Relaxed point defects in CuIn2AsTe2 (I-4m2)

Each is one defect in a periodic cell, named by the atoms that it adds and removes. Nearby atoms may have rearranged, and its site needn't be the most stable one. Unless it was free, the lattice is the bulk crystal's, which may come from another functional.

One Te vacancy (As9Cu9In18Te17, charge -2), relaxed in r2SCAN+rVV10:
53
Lattice="13.0676 0 0 0 13.0676 0 6.5338 6.5338 9.2536" pbc="T T T"
Cu 0.034 0.02 0.008
Cu 13.052 4.354 0.022
Cu 8.653 4.319 0.131
Cu 4.4 4.363 0.127
Cu 8.7 13.048 0.08
Cu 4.425 13.112 0.076
Te 2.175 4.326 1.407
Te 10.912 4.345 1.43
Te 2.216 13.022 1.4
Te 10.939 13.013 1.403
Te 6.529 4.503 1.545
Te 2.165 8.687 1.469
Te 10.975 8.688 1.454
Te 6.559 12.887 1.475
In 7.247 7.572 1.832
In 6.411 10.294 2.948
In 6.484 15.212 3.082
In 2.354 6.462 3.247
In 15.262 10.881 3.243
In 10.836 15.201 3.162
In 15.26 15.204 3.169
In 10.913 6.488 3.283
In 10.817 10.872 3.251
As 4.679 6.511 4.436
As 8.555 6.644 4.418
As 8.59 10.868 4.624
As 13.051 15.212 4.646
As 13.167 6.508 4.681
As 4.386 10.828 4.668
As 13.045 10.85 4.696
As 4.351 15.227 4.683
As 8.66 15.238 4.65
In 8.599 4.476 5.966
In 4.324 4.442 6.054
In 17.352 8.552 6.079
In 8.713 8.675 6.11
In 8.658 13.023 6.124
In 17.355 12.992 6.119
In 13.065 8.664 6.223
In 13.04 13.044 6.169
In 13.066 17.382 6.156
Te 10.801 17.559 7.829
Te 6.501 8.736 7.889
Te 15.221 13.03 7.945
Te 6.488 13.091 7.915
Te 10.86 13.074 7.941
Te 6.509 17.463 7.874
Te 15.25 8.712 7.976
Te 10.864 8.765 7.955
Te 15.232 17.405 7.957
Cu 10.417 15.332 8.899
Cu 15.417 15.177 9.25
Cu 6.559 15.271 9.24

One Te vacancy (As9Cu9In18Te17, charge -1, atomic moments summing to 0.6 μB), loosely relaxed in r2SCAN+rVV10:
53
Lattice="13.0676 0 0 0 13.0676 0 6.5338 6.5338 9.2536" pbc="T T T"
Cu 0.026 0.027 0.003
Cu 13.078 4.351 0.032
Cu 8.835 8.609 0.026
Cu 4.382 0.059 0.053
Cu 8.672 4.294 0.117
Cu 4.42 4.398 0.115
Cu 8.712 13.032 0.063
Te 2.198 4.331 1.404
Te 10.926 4.34 1.422
Te 6.547 12.929 1.405
Te 2.2 13.023 1.395
Te 10.937 13.018 1.393
Te 6.554 4.534 1.515
Te 2.12 8.677 1.458
Te 10.932 8.676 1.484
In 7.262 7.533 2.044
In 6.456 10.418 2.948
In 6.502 15.225 3.09
In 2.344 6.464 3.243
In 10.833 10.889 3.245
In 15.247 10.875 3.217
In 10.866 15.2 3.155
In 15.253 15.206 3.157
In 10.942 6.46 3.294
As 4.686 6.515 4.405
As 8.605 6.64 4.467
As 4.376 10.804 4.644
As 8.608 10.869 4.628
As 8.678 15.242 4.63
As 13.179 6.495 4.697
As 13.048 10.839 4.698
As 4.354 15.233 4.658
As 13.061 15.203 4.653
In 4.341 4.449 6.033
In 8.585 4.448 5.988
In 4.301 8.529 6.07
In 8.71 8.688 6.137
In 4.314 12.999 6.098
In 8.624 13.041 6.119
In 13.059 8.654 6.222
In 13.018 13.031 6.163
In 13.064 17.366 6.166
Te 10.796 17.557 7.829
Te 6.495 8.743 7.892
Te 15.212 13.002 7.935
Te 6.474 13.086 7.925
Te 10.828 13.085 7.925
Te 15.251 17.376 7.947
Te 6.493 17.463 7.884
Te 15.258 8.701 7.957
Te 10.87 8.789 7.961
Cu 10.388 15.338 8.907
Cu 19.571 15.269 9.25

One Te vacancy (As9Cu9In18Te17, charge -3, atomic moments summing to 0.5 μB), relaxed in r2SCAN+rVV10:
53
Lattice="13.0676 0 0 0 13.0676 0 6.5338 6.5338 9.2536" pbc="T T T"
Cu 8.765 0.159 0.02
Cu 13.078 4.326 0.025
Cu 12.944 8.667 0.012
Cu 0.045 13.071 0.019
Cu 4.429 4.311 0.092
Cu 8.666 4.477 0.099
Cu 4.452 13.05 0.079
Cu 8.492 8.971 0.418
In 6.272 7.662 1.228
Te 2.204 4.301 1.403
Te 10.925 4.359 1.435
Te 2.238 13.017 1.414
Te 6.638 13.041 1.435
Te 10.962 13.041 1.434
Te 6.539 4.542 1.537
Te 2.065 8.627 1.454
Te 10.856 8.696 1.524
In 6.857 10.302 2.571
In 6.455 2.22 3.139
In 2.376 10.828 3.212
In 10.839 15.228 3.197
In 15.296 15.202 3.201
In 15.364 6.434 3.269
In 10.806 6.476 3.329
In 10.964 10.898 3.299
As 4.668 6.465 4.375
As 4.716 10.762 4.392
As 8.478 6.52 4.508
As 8.698 10.788 4.604
As 13.104 6.502 4.699
As 13.214 10.889 4.712
As 8.655 15.244 4.683
As 13.066 15.228 4.675
As 4.346 15.155 4.755
In 4.392 8.591 5.936
In 4.324 4.42 6.044
In 8.666 4.431 6.112
In 8.754 8.585 6.113
In 17.207 12.763 6.116
In 8.551 12.975 6.052
In 13.13 8.685 6.217
In 13.088 13.07 6.234
In 13.073 17.395 6.211
Te 10.774 12.979 7.847
Te 6.524 8.711 7.874
Te 10.917 8.698 7.943
Te 15.368 8.877 7.892
Te 6.426 13.043 7.891
Te 6.485 17.42 7.919
Te 10.87 17.39 7.984
Te 15.251 17.525 7.989
Te 15.153 13.34 8.134
Cu 10.6 15.13 9.157

One As vacancy (As8Cu9In18Te18, charge -3), relaxed in r2SCAN+rVV10:
53
Lattice="13.0676 0 0 0 13.0676 0 6.5338 6.5338 9.2536" pbc="T T T"
Cu 0.059 0.031 0.015
Cu 4.4 4.351 0.034
Cu 13.05 4.442 0.051
Te 2.217 4.351 1.342
Te 10.909 13.035 1.314
Te 6.599 4.327 1.388
Te 2.232 8.736 1.397
Te 6.61 8.688 1.36
Te 10.952 8.657 1.378
Te 6.573 13.079 1.382
Te 2.246 13.151 1.384
Te 10.952 4.204 1.486
In 15.152 6.504 3.124
In 6.524 10.873 3.138
In 10.949 10.88 3.122
In 15.143 10.966 3.119
In 6.521 6.513 3.163
In 10.955 6.466 3.163
In 6.535 15.221 3.242
In 14.622 15.321 3.347
In 11.496 14.916 3.414
As 4.2 15.236 4.506
As 8.9 15.218 4.505
As 4.318 6.485 4.625
As 8.729 6.494 4.638
As 4.32 10.895 4.61
As 8.728 10.902 4.623
As 13.062 6.385 4.74
As 13.04 11.075 4.739
In 12.731 13.657 5.839
In 13.134 16.803 5.886
In 13.048 8.714 6.006
In 4.341 8.688 6.089
In 8.697 8.698 6.109
In 8.697 13.126 6.119
In 17.353 13.123 6.078
In 4.327 17.318 6.13
In 8.789 17.316 6.131
Te 15.092 13.13 7.76
Te 6.514 8.783 7.888
Te 10.905 8.752 7.864
Te 15.222 8.773 7.86
Te 6.475 13.125 7.864
Te 10.849 13.087 7.935
Te 6.561 17.473 7.852
Te 10.976 17.492 7.865
Te 15.231 17.458 7.899
Cu 10.916 6.562 9.25
Cu 15.24 6.571 9.211
Cu 15.299 10.945 9.246
Cu 15.334 15.229 9.193
Cu 6.593 15.296 9.249
Cu 10.925 15.306 9.235

One As vacancy (As8Cu9In18Te18, charge +1), loosely relaxed in r2SCAN+rVV10:
53
Lattice="13.0676 0 0 0 13.0676 0 6.5338 6.5338 9.2536" pbc="T T T"
Cu 4.373 0.019 0.002
Cu 4.408 4.371 0.002
Cu 4.378 8.682 0.02
Te 2.2 4.322 1.341
Te 10.923 8.683 1.341
Te 2.156 13.005 1.34
Te 6.587 4.332 1.362
Te 10.942 4.272 1.401
Te 2.2 8.684 1.352
Te 6.566 8.668 1.367
Te 6.557 13.019 1.353
Te 10.931 13.087 1.377
In 6.544 6.502 3.14
In 10.841 6.508 3.099
In 15.263 6.514 3.116
In 6.528 10.844 3.136
In 15.197 10.845 3.147
In 10.878 10.865 3.106
In 2.262 15.193 3.084
In 6.554 15.201 3.101
In 11.123 15.174 3.319
As 4.356 6.527 4.622
As 8.712 6.511 4.649
As 13.054 6.576 4.572
As 4.34 10.887 4.607
As 8.712 10.885 4.618
As 13.033 10.932 4.645
As 8.759 15.205 4.589
As 4.368 15.232 4.671
In 13.026 13.288 5.909
In 4.346 4.365 6.126
In 4.325 8.71 6.103
In 8.666 8.708 6.11
In 17.404 13.027 6.147
In 8.704 13.055 6.124
In 8.666 17.362 6.099
In 13.025 4.546 6.218
In 13.023 8.753 6.151
Te 6.496 8.748 7.875
Te 10.839 8.734 7.901
Te 15.222 8.762 7.885
Te 6.519 13.096 7.893
Te 10.919 13.099 7.853
Te 15.17 13.114 7.852
Te 6.512 17.445 7.896
Te 10.828 17.397 7.913
Te 15.235 17.439 7.92
Cu 6.518 6.561 9.217
Cu 15.259 6.588 9.245
Cu 6.534 10.918 9.249
Cu 15.296 10.937 9.248
Cu 6.558 15.264 9.244
Cu 15.274 15.234 9.252

One As vacancy (As8Cu9In18Te18, charge -1), relaxed in r2SCAN+rVV10:
53
Lattice="13.0676 0 0 0 13.0676 0 6.5338 6.5338 9.2536" pbc="T T T"
Cu 13.06 0.039 0.024
Cu 4.352 4.407 0.041
Cu 0.068 8.776 -0.001
Te 2.267 12.956 1.257
Te 2.177 4.195 1.424
Te 6.577 4.34 1.376
Te 10.961 4.396 1.352
Te 2.24 8.616 1.376
Te 6.607 8.684 1.357
Te 10.979 8.758 1.391
Te 6.626 13.059 1.372
Te 10.943 13.203 1.46
In 15.144 6.417 3.143
In 15.195 10.833 3.103
In 6.536 10.854 3.14
In 6.502 6.516 3.159
In 10.916 6.562 3.163
In 10.957 10.95 3.162
In 6.491 15.216 3.185
In 14.67 14.889 3.263
In 11.351 15.403 3.375
As 4.183 15.198 4.513
As 8.836 15.281 4.533
As 4.304 6.474 4.623
As 8.703 6.518 4.636
As 4.344 10.873 4.611
As 8.736 10.914 4.625
As 13.027 6.361 4.732
As 13.103 11.014 4.716
In 13.226 13.532 5.87
In 12.709 16.849 5.981
In 4.343 8.671 6.089
In 8.68 8.711 6.106
In 13.041 8.669 6.063
In 4.386 13.085 6.082
In 8.773 13.137 6.087
In 17.31 17.313 6.104
In 8.653 17.373 6.145
Te 11.026 13.122 7.786
Te 15.087 17.42 7.819
Te 6.51 8.781 7.889
Te 10.884 8.803 7.874
Te 15.233 8.754 7.872
Te 15.287 13.137 7.892
Te 6.581 13.156 7.856
Te 6.439 17.482 7.874
Te 10.778 17.513 7.988
Cu 15.298 6.526 9.204
Cu 11.002 6.646 9.249
Cu 15.278 10.924 9.249
Cu 6.584 10.99 9.248
Cu 10.932 15.239 9.222
Cu 15.348 15.293 9.247

One As vacancy (As8Cu9In18Te18, charge -2, atomic moments summing to 0.6 μB), relaxed in r2SCAN+rVV10:
53
Lattice="13.0676 0 0 0 13.0676 0 6.5338 6.5338 9.2536" pbc="T T T"
Cu 0.045 0.025 0.007
Cu 4.397 4.353 0.019
Cu 0.008 4.462 0.001
Te 2.208 4.34 1.339
Te 10.922 13.048 1.341
Te 2.254 13.105 1.34
Te 6.589 4.317 1.384
Te 10.959 4.259 1.421
Te 2.233 8.73 1.4
Te 6.611 8.678 1.363
Te 10.983 8.674 1.401
Te 6.58 13.068 1.393
In 15.165 6.496 3.122
In 6.491 10.855 3.146
In 10.924 10.888 3.149
In 15.131 10.954 3.123
In 6.519 6.5 3.159
In 10.951 6.472 3.168
In 6.522 15.217 3.229
In 11.477 15.06 3.321
In 14.635 15.229 3.26
As 4.175 15.242 4.513
As 8.914 15.214 4.496
As 4.32 6.492 4.626
As 8.728 6.477 4.63
As 4.295 10.897 4.619
As 8.701 10.882 4.624
As 13.069 6.354 4.733
As 13.033 11.089 4.745
In 12.883 13.65 5.919
In 13.037 8.7 6.018
In 13.057 16.811 5.977
In 4.322 8.689 6.096
In 8.674 8.674 6.102
In 4.295 13.123 6.077
In 8.71 13.109 6.094
In 8.779 17.309 6.12
In 17.391 17.334 6.129
Te 15.148 13.137 7.822
Te 6.496 13.156 7.843
Te 6.559 17.469 7.85
Te 6.502 8.781 7.89
Te 10.888 8.759 7.854
Te 15.203 8.765 7.867
Te 10.87 13.101 7.906
Te 10.933 17.494 7.9
Te 15.23 17.452 7.906
Cu 10.948 6.587 9.245
Cu 15.242 6.573 9.228
Cu 10.925 15.29 9.245
Cu 15.354 15.252 9.242
Cu 15.289 10.933 9.252
Cu 6.601 15.304 9.251

One As vacancy (As8Cu9In18Te18, charge -4, atomic moments summing to 0.7 μB), relaxed in r2SCAN+rVV10:
53
Lattice="13.0676 0 0 0 13.0676 0 6.5338 6.5338 9.2536" pbc="T T T"
Cu 0.033 0.028 0.032
Cu 0.022 4.433 0.032
Cu 4.376 4.362 0.031
Te 2.213 4.295 1.376
Te 6.577 4.305 1.392
Te 10.938 4.27 1.406
Te 2.247 8.724 1.393
Te 6.601 8.685 1.371
Te 10.955 8.705 1.384
Te 2.239 13.136 1.385
Te 6.568 13.073 1.385
Te 10.895 13.1 1.361
In 10.96 6.483 3.131
In 15.14 6.481 3.11
In 6.509 10.875 3.15
In 10.953 10.925 3.131
In 15.13 10.952 3.121
In 6.515 6.494 3.158
In 6.53 15.21 3.272
In 14.601 15.238 3.447
In 11.504 15.101 3.453
As 4.206 15.223 4.517
As 8.886 15.218 4.498
As 4.307 6.477 4.622
As 8.732 6.484 4.621
As 4.307 10.901 4.628
As 8.724 10.9 4.626
As 13.051 6.388 4.727
As 13.04 11.067 4.75
In 12.92 13.685 5.79
In 13.06 16.783 5.792
In 13.03 8.711 5.972
In 4.319 8.681 6.092
In 8.697 8.684 6.1
In 8.745 13.131 6.117
In 17.369 13.132 6.113
In 8.778 17.306 6.128
In 17.374 17.308 6.139
Te 15.155 13.117 7.837
Te 10.898 8.749 7.861
Te 6.509 8.774 7.881
Te 15.193 8.75 7.854
Te 6.524 13.129 7.862
Te 10.924 13.074 7.882
Te 6.549 17.483 7.854
Te 10.965 17.482 7.86
Te 15.185 17.453 7.869
Cu 15.248 6.549 9.215
Cu 10.91 6.553 9.248
Cu 15.282 10.924 9.247
Cu 10.928 15.277 9.216
Cu 15.325 15.264 9.217
Cu 6.595 15.3 9.252

One Cu vacancy (As9Cu8In18Te18, charge -1), relaxed in r2SCAN+rVV10:
53
Lattice="13.0676 0 0 0 13.0676 0 6.5338 6.5338 9.2536" pbc="T T T"
Cu 8.817 0.028 0.035
Cu 4.381 4.388 -0.001
Cu 4.38 8.748 0.003
Cu 8.744 8.748 0.001
Cu 4.375 13.096 0.057
Te 2.179 13.02 1.344
Te 6.613 13.048 1.348
Te 11.064 13.025 1.282
Te 2.204 4.323 1.351
Te 6.574 4.334 1.365
Te 10.931 4.332 1.359
Te 2.208 8.68 1.362
Te 6.574 8.685 1.367
Te 10.93 8.681 1.369
In 10.854 6.494 3.141
In 15.23 6.49 3.13
In 6.529 10.872 3.131
In 10.868 10.906 3.089
In 15.248 10.882 3.117
In 6.529 15.208 3.137
In 10.867 15.154 3.079
In 15.248 15.171 3.103
In 6.515 6.503 3.151
As 4.335 6.522 4.642
As 13.048 6.515 4.627
As 4.352 10.886 4.626
As 8.715 10.885 4.624
As 13.054 10.87 4.61
As 4.35 15.25 4.628
As 13.057 15.227 4.598
As 8.717 15.251 4.628
As 8.692 6.524 4.657
In 13.028 4.32 6.115
In 4.347 8.715 6.135
In 13.022 8.697 6.121
In 13.036 13.049 6.101
In 4.335 13.063 6.12
In 8.67 13.062 6.118
In 8.634 8.715 6.152
In 4.37 17.403 6.163
In 8.62 17.401 6.176
Te 6.482 8.719 7.911
Te 10.856 8.744 7.901
Te 15.213 8.748 7.889
Te 6.508 13.15 7.905
Te 10.866 13.113 7.886
Te 15.218 13.113 7.886
Te 10.865 17.473 7.897
Te 15.215 17.468 7.887
Te 6.488 17.602 7.969
Cu 6.548 10.915 9.2
Cu 15.276 10.919 9.249
Cu 6.551 15.355 9.217

One In vacancy (As9Cu9In17Te18, charge -3), loosely relaxed in r2SCAN+rVV10:
53
Lattice="13.0676 0 0 0 13.0676 0 6.5338 6.5338 9.2536" pbc="T T T"
Cu 0.019 0.039 0.023
Cu 0.051 4.408 0.008
Cu 0.046 8.744 0.019
Te 2.267 4.343 1.337
Te 6.59 4.304 1.35
Te 2.269 8.719 1.348
Te 6.583 8.672 1.329
Te 10.946 4.33 1.373
Te 10.939 8.74 1.387
Te 2.211 13.041 1.391
Te 6.562 13.023 1.366
Te 10.906 13.04 1.381
In 6.516 6.493 3.108
In 10.906 6.528 3.116
In 15.201 6.524 3.095
In 6.488 10.82 3.15
In 15.026 10.849 3.234
In 6.499 15.206 3.158
In 10.997 15.225 3.194
In 15.079 15.252 3.176
In 11.024 10.885 3.252
As 4.335 6.52 4.615
As 8.706 6.528 4.616
As 4.296 10.905 4.617
As 8.706 10.912 4.604
As 4.297 15.192 4.614
As 8.717 15.202 4.605
As 13.062 6.58 4.654
As 13.04 14.979 4.804
As 13.024 11.273 4.932
In 13.036 4.247 5.992
In 13.04 8.88 6.041
In 4.314 4.304 6.095
In 8.687 4.311 6.094
In 4.314 8.725 6.101
In 8.694 8.737 6.098
In 17.302 13.04 6.225
In 8.797 13.05 6.209
Te 11.112 13.07 7.673
Te 15.078 13.068 7.808
Te 10.874 8.742 7.88
Te 15.214 8.74 7.889
Te 6.511 8.762 7.881
Te 6.532 13.122 7.874
Te 10.881 17.45 7.852
Te 15.201 17.425 7.861
Te 6.506 17.475 7.877
Cu 10.93 15.163 9.14
Cu 10.899 6.542 9.243
Cu 15.265 6.527 9.228
Cu 10.943 10.987 9.164
Cu 15.307 10.963 9.216
Cu 15.304 15.178 9.203

One In vacancy (As9Cu9In17Te18, charge -2, atomic moments summing to 0.8 μB), loosely relaxed in r2SCAN+rVV10:
53
Lattice="13.0676 0 0 0 13.0676 0 6.5338 6.5338 9.2536" pbc="T T T"
Cu 0.019 0.041 0.022
Cu 0.049 4.412 0.001
Cu 0.05 8.751 0.018
Te 2.26 4.344 1.333
Te 2.27 8.723 1.344
Te 6.588 8.68 1.332
Te 6.58 4.305 1.358
Te 10.951 4.34 1.37
Te 10.947 8.747 1.39
Te 2.212 13.039 1.384
Te 6.562 13.024 1.361
Te 10.909 13.043 1.379
In 6.509 6.498 3.113
In 10.892 6.533 3.124
In 15.196 6.526 3.091
In 6.488 10.825 3.15
In 15.022 10.847 3.225
In 6.496 15.189 3.16
In 10.98 15.216 3.194
In 15.079 15.241 3.165
In 11.017 10.89 3.257
As 4.327 6.517 4.614
As 8.698 6.525 4.62
As 4.293 10.895 4.607
As 8.706 10.91 4.606
As 4.294 15.197 4.608
As 8.715 15.2 4.609
As 13.057 6.577 4.65
As 13.043 14.988 4.797
As 13.031 11.277 4.926
In 13.031 4.25 5.998
In 13.029 8.879 6.033
In 8.684 4.308 6.098
In 4.317 8.719 6.1
In 8.687 8.732 6.1
In 4.318 17.37 6.097
In 8.8 13.04 6.21
In 17.318 13.035 6.195
Te 11.133 13.081 7.67
Te 15.114 13.06 7.842
Te 10.872 8.746 7.88
Te 15.213 8.736 7.883
Te 6.509 8.763 7.882
Te 6.533 13.129 7.877
Te 10.881 17.45 7.857
Te 15.204 17.431 7.865
Te 6.509 17.478 7.88
Cu 10.935 15.163 9.145
Cu 10.898 6.542 9.242
Cu 15.264 6.529 9.235
Cu 15.303 10.933 9.24
Cu 10.939 10.994 9.163
Cu 15.318 15.186 9.201

One interstitial Te atom (As9Cu9In18Te19, charge -2), loosely relaxed in r2SCAN+rVV10:
55
Lattice="13.0676 0 0 0 13.0676 0 6.5338 6.5338 9.2536" pbc="T T T"
Cu 8.748 8.832 0.018
Te 6.392 8.888 1.076
Te 6.541 4.31 1.198
Te 2.187 4.386 1.342
Te 2.186 8.75 1.336
Te 10.999 8.688 1.319
Te 2.279 13.114 1.33
Te 6.635 13.081 1.302
Te 10.923 4.38 1.373
Te 10.973 13.09 1.373
In 6.583 2.147 3.036
In 6.581 10.875 3.028
In 15.21 6.572 3.093
In 10.847 10.855 3.103
In 15.243 10.926 3.112
In 10.894 15.265 3.147
In 15.274 15.272 3.134
In 10.764 6.478 3.262
Te 8.084 7.667 3.316
In 6.402 5.56 3.647
As 4.231 6.578 4.614
As 13.105 6.596 4.576
As 13.059 10.925 4.603
As 4.397 10.954 4.557
As 8.714 15.17 4.598
As 4.406 15.333 4.6
As 13.095 15.332 4.632
As 8.703 10.83 4.657
In 7.928 4.377 5.596
As 9.846 6.037 5.775
In 8.685 13.013 6.04
In 13.095 4.456 6.145
In 8.734 8.469 6.075
In 13.051 8.735 6.123
In 4.379 8.765 6.051
In 4.339 13.129 6.069
In 13.061 13.114 6.084
In 17.357 4.436 6.172
Te 6.542 8.757 7.847
Te 15.285 8.837 7.845
Te 6.525 13.114 7.846
Te 10.847 13.155 7.816
Te 10.908 8.896 7.923
Te 15.245 13.204 7.873
Te 15.243 17.54 7.927
Te 10.93 17.554 7.892
Te 6.476 17.465 7.96
Cu 10.74 15.334 9.082
Cu 6.597 6.6 9.249
Cu 10.998 6.671 9.229
Cu 15.347 6.668 9.229
Cu 6.536 10.931 9.22
Cu 10.855 11.045 9.23
Cu 15.308 11 9.22
Cu 6.575 15.262 9.223

One interstitial As atom (As10Cu9In18Te18, charge +1), loosely relaxed in r2SCAN+rVV10:
55
Lattice="13.0676 0 0 0 13.0676 0 6.5338 6.5338 9.2536" pbc="T T T"
Cu 8.768 0.084 0.017
Cu 0.053 4.383 0.016
Cu 4.378 4.402 0.012
Cu 0.047 0.083 0.051
Cu 4.412 0.112 0.089
Cu 8.696 8.815 0.082
Te 6.289 8.89 1.179
Te 6.605 4.242 1.256
Te 10.946 4.317 1.34
Te 11.075 8.692 1.347
Te 2.229 4.345 1.368
Te 2.13 8.7 1.436
Te 2.227 13.08 1.394
Te 10.942 13.084 1.382
Te 6.62 13.15 1.379
As 8.536 8.074 2.431
In 6.627 6.288 3.079
In 10.895 10.909 3.144
In 6.462 10.968 3.104
In 10.91 6.37 3.211
In 15.259 6.475 3.17
In 15.212 10.914 3.17
In 10.874 15.242 3.162
In 6.534 15.267 3.183
In 15.235 15.253 3.162
As 4.435 6.539 4.568
As 8.673 10.791 4.562
As 4.329 10.916 4.643
As 13.097 6.527 4.684
As 13.049 10.913 4.668
As 8.714 15.236 4.67
As 4.351 15.269 4.65
As 13.058 15.271 4.652
As 8.755 6.411 4.81
In 8.695 12.969 6.025
In 4.351 4.385 6.113
In 4.38 8.701 6.086
In 13.044 8.724 6.146
In 13.035 13.096 6.143
In 17.385 13.087 6.143
In 8.698 8.662 6.166
In 13.043 17.412 6.178
In 8.713 17.296 6.292
Te 6.542 13.049 7.843
Te 6.516 8.763 7.905
Te 10.88 8.776 7.918
Te 15.272 8.76 7.851
Te 10.823 13.074 7.859
Te 15.212 13.154 7.918
Te 15.257 17.521 7.915
Te 6.48 17.518 7.954
Te 10.892 17.54 7.998
Cu 6.67 15.248 9.079
Cu 10.583 15.277 9.05
Cu 15.324 10.928 9.204

One interstitial As atom (As10Cu9In18Te18, charge -1), relaxed in r2SCAN+rVV10:
55
Lattice="13.0676 0 0 0 13.0676 0 6.5338 6.5338 9.2536" pbc="T T T"
Cu 0.094 0.04 0.049
Cu 8.791 0.019 0.006
Cu 4.479 0.08 0.038
Cu 8.764 4.348 0.003
Cu 0.07 4.389 0.026
Te 1.402 8.723 1.203
Te 2.287 4.364 1.334
Te 10.963 4.338 1.366
Te 6.623 4.4 1.4
Te 10.648 8.675 1.421
Te 2.307 13.033 1.362
Te 6.653 12.983 1.41
Te 10.979 13.013 1.372
Te 4.596 8.616 1.741
As 7.227 8.643 1.747
In 2.526 6.685 2.92
In 2.391 10.713 2.998
In 2.218 15.234 3.113
In 6.53 15.226 3.098
In 10.916 15.208 3.123
In 6.819 6.549 3.24
In 11.036 6.492 3.178
In 6.751 10.765 3.192
In 10.978 10.847 3.182
As 13.325 6.538 4.5
As 4.535 6.495 4.649
As 13.225 10.848 4.557
As 4.491 10.882 4.627
As 8.72 15.231 4.601
As 13.1 15.235 4.606
As 4.378 15.251 4.634
As 8.926 6.457 4.775
As 8.854 10.888 4.755
In 13.08 4.392 6.036
In 4.34 4.367 6.121
In 4.436 8.684 6.114
In 13.145 8.665 6.068
In 4.317 13.03 6.062
In 13.036 13.012 6.06
In 8.7 13.085 6.132
In 8.825 8.674 6.203
In 8.75 17.324 6.191
Te 15.209 13.048 7.847
Te 6.464 13.064 7.842
Te 15.313 8.729 7.884
Te 6.605 8.752 7.925
Te 11.038 8.805 7.932
Te 10.873 13.187 7.854
Te 6.501 17.513 7.869
Te 10.94 17.526 7.89
Te 15.209 17.465 7.873
Cu 9.933 15.388 8.812
Cu 18.96 15.286 8.905
Cu 15.089 15.242 9.086
Cu 10.987 11.01 9.244

One interstitial As atom (As10Cu9In18Te18, charge -3), loosely relaxed in r2SCAN+rVV10:
55
Lattice="13.0676 0 0 0 13.0676 0 6.5338 6.5338 9.2536" pbc="T T T"
Cu 4.416 0.086 0.041
Te 10.945 8.828 1.227
Te 10.929 4.348 1.275
Te 6.557 4.38 1.322
Te 2.206 8.736 1.348
Te 6.498 8.733 1.315
Te 10.936 13.089 1.319
Te 2.219 4.397 1.369
Te 2.207 13.113 1.36
Te 6.603 13.124 1.39
In 10.801 2.161 3.05
In 6.575 10.883 3.11
In 10.752 10.901 3.072
In 15.209 10.911 3.133
In 6.519 2.243 3.153
In 6.923 6.477 3.192
In 2.286 6.586 3.154
In 15.198 15.284 3.158
As 9.264 7.761 3.352
In 10.883 5.811 3.659
As 4.502 6.587 4.504
As 13.204 6.562 4.605
As 4.356 10.927 4.593
As 12.993 10.928 4.578
As 8.69 15.233 4.631
As 4.328 15.336 4.647
As 12.995 15.317 4.617
As 8.672 10.852 4.71
In 9.549 4.437 5.622
As 7.495 5.916 5.796
In 8.735 8.319 5.953
In 8.66 13.057 6.042
In 4.378 4.487 6.139
In 4.42 8.703 6.087
In 13.051 8.73 6.073
In 4.313 13.106 6.092
In 13.018 13.107 6.082
In 13.088 4.435 6.158
Te 10.866 8.738 7.838
Te 15.263 8.829 7.822
Te 6.579 8.863 7.881
Te 6.506 13.145 7.858
Te 10.834 13.118 7.857
Te 15.198 13.202 7.872
Te 6.498 17.47 7.944
Te 15.26 17.544 7.886
Te 10.967 17.47 8.018
Cu 6.55 6.646 9.212
Cu 15.278 6.658 9.226
Cu 10.886 10.915 9.199
Cu 6.582 10.989 9.236
Cu 15.253 10.985 9.208
Cu 6.602 15.271 9.238
Cu 10.887 15.254 9.241
Cu 15.232 15.387 9.242

One interstitial As atom (As10Cu9In18Te18, charge +2, atomic moments summing to 0.6 μB), loosely relaxed in r2SCAN+rVV10:
55
Lattice="13.0676 0 0 0 13.0676 0 6.5338 6.5338 9.2536" pbc="T T T"
Cu 4.416 4.406 0.013
Cu 8.776 4.397 0.025
Cu 8.744 13.051 0.011
As 8.959 10.949 1.186
Te 2.244 4.32 1.336
Te 6.599 4.343 1.343
Te 10.968 4.319 1.344
Te 6.528 8.682 1.326
Te 6.468 13.094 1.315
Te 2.239 8.683 1.362
Te 11.032 8.676 1.404
Te 2.214 13.014 1.362
Te 11.058 13.021 1.403
In 2.198 6.477 3.102
In 6.568 6.492 3.119
In 10.874 6.453 3.141
In 2.216 10.839 3.136
In 6.527 10.879 3.129
In 10.831 15.247 3.145
In 15.241 15.215 3.095
In 6.532 15.254 3.122
In 11.041 10.813 3.333
As 4.383 6.542 4.587
As 8.717 6.533 4.631
As 13.077 6.536 4.573
As 8.728 10.87 4.648
As 4.347 15.193 4.593
As 8.682 15.213 4.637
As 13.053 15.177 4.568
As 4.373 10.869 4.653
As 13.207 10.854 4.766
In 12.859 4.323 5.946
In 4.457 4.331 6.007
In 8.68 4.34 6.09
In 4.353 8.673 6.132
In 8.682 8.689 6.145
In 4.346 13.048 6.14
In 8.681 13.04 6.146
In 13.052 8.617 6.189
In 13.047 13.085 6.174
Te 15.179 17.506 7.603
Te 15.257 8.739 7.937
Te 6.515 8.76 7.909
Te 10.859 8.794 7.902
Te 6.514 13.101 7.914
Te 10.866 13.106 7.902
Te 15.248 13.146 7.936
Te 6.523 17.449 7.873
Te 10.846 17.471 7.867
Cu 6.618 6.553 9.183
Cu 10.836 6.589 9.164
Cu 6.611 15.279 9.227
Cu 10.885 15.287 9.196
Cu 15.283 15.381 9.221
Cu 6.597 10.922 9.252
